Relaxed surfaces of Ru3Ti2O10 (Cmmm)

Miller indices refer to the conventional cell with roughly a = 32.0 Å, b = 6.4 Å, c = 3.1 Å. A slab's termination, or an adsorbate's site, needn't be the most stable one. Unless it was free, the lattice is the bulk crystal's, which may come from another functional.

A (100) slab with O added as an adsorbate (O41Ru12Ti8, net moment 2.2 μB), relaxed in RPBE with the first 34 atoms held:
61
Lattice="6.1439 0 0 0 6.5171 0 0 0 30.3258" pbc="T T F"
O 0 0 6.098
O 3.072 0 6.098
Ti 1.536 0 7.129
Ti 4.608 0 7.129
O 1.536 2.036 7.234
O 4.608 2.036 7.234
O 1.536 4.481 7.234
O 4.608 4.481 7.234
Ti 0 3.259 7.559
Ti 3.072 3.259 7.559
O 0 0 8.662
O 3.072 0 8.662
O 0 3.259 9.369
O 3.072 3.259 9.369
Ru 0 0 10.576
Ru 3.072 0 10.576
O 1.536 1.295 10.649
O 4.608 1.295 10.649
O 1.536 5.222 10.649
O 4.608 5.222 10.649
Ru 1.536 3.259 10.735
Ru 4.608 3.259 10.735
O 0 3.259 11.961
O 3.072 3.259 11.961
O 0 0 12.608
O 3.072 0 12.608
Ru 1.536 0 13.913
Ru 4.608 0 13.913
O 1.536 1.974 13.913
O 4.608 1.974 13.913
Ru 0 3.259 13.913
Ru 3.072 3.259 13.913
O 1.536 4.543 13.913
O 4.608 4.543 13.913
O 0 0 15.216
O 3.072 0 15.224
O 3.072 3.259 15.838
O 0 3.259 15.881
Ru 1.545 3.259 17.133
Ru 4.599 3.259 17.133
O 1.547 1.273 17.173
O 4.597 1.273 17.173
O 1.547 5.244 17.173
O 4.597 5.244 17.173
Ru 0 0 17.289
Ru 3.072 0 17.284
O 0 3.259 18.223
O 3.072 3.259 18.447
O 0 0 19.119
O 3.072 0 19.131
Ti 3.072 3.259 20.33
O 1.619 1.984 20.616
O 4.525 1.984 20.616
O 1.619 4.533 20.616
O 4.525 4.533 20.616
Ti 1.558 0 20.833
Ti 4.586 0 20.833
Ti 0 3.259 21.094
O 0 0 21.793
O 3.072 0 21.851
O 0 3.259 22.713

A (100) slab with O2H added as an adsorbate (HO42Ru12Ti8, net moment 2.2 μB), relaxed in RPBE with the first 34 atoms held:
63
Lattice="6.1439 0 0 0 6.5171 0 0 0 30.3258" pbc="T T F"
O 0 0 6.098
O 3.072 0 6.098
Ti 1.536 0 7.129
Ti 4.608 0 7.129
O 1.536 2.036 7.234
O 4.608 2.036 7.234
O 1.536 4.481 7.234
O 4.608 4.481 7.234
Ti 0 3.259 7.559
Ti 3.072 3.259 7.559
O 0 0 8.662
O 3.072 0 8.662
O 0 3.259 9.369
O 3.072 3.259 9.369
Ru 0 0 10.576
Ru 3.072 0 10.576
O 1.536 1.295 10.649
O 4.608 1.295 10.649
O 1.536 5.222 10.649
O 4.608 5.222 10.649
Ru 1.536 3.259 10.735
Ru 4.608 3.259 10.735
O 0 3.259 11.961
O 3.072 3.259 11.961
O 0 0 12.608
O 3.072 0 12.608
Ru 1.536 0 13.913
Ru 4.608 0 13.913
O 1.536 1.974 13.913
O 4.608 1.974 13.913
Ru 0 3.259 13.913
Ru 3.072 3.259 13.913
O 1.536 4.543 13.913
O 4.608 4.543 13.913
O 0.003 6.515 15.216
O 3.075 6.515 15.215
O 3.069 3.26 15.844
O 6.14 3.262 15.889
Ru 1.53 3.257 17.136
Ru 4.604 3.257 17.135
Ru 0.004 0 17.246
Ru 3.076 0 17.217
O 1.55 1.281 17.164
O 4.599 1.28 17.164
O 1.551 5.236 17.175
O 4.598 5.236 17.175
O 6.136 3.258 18.284
O 3.062 3.243 18.475
O 0.02 0.017 19.13
O 3.096 0.014 19.152
Ti 3.01 3.255 20.293
O 1.487 2.029 20.64
O 4.518 2.017 20.636
O 1.512 4.506 20.556
O 4.535 4.482 20.605
Ti 1.391 0.007 20.694
Ti 4.414 0.032 20.673
Ti 6.082 3.299 20.919
O 2.973 6.504 21.739
O 6.052 6.47 21.729
O 6.119 3.386 22.732
H 5.781 5.204 23.166
O 5.577 4.349 23.627
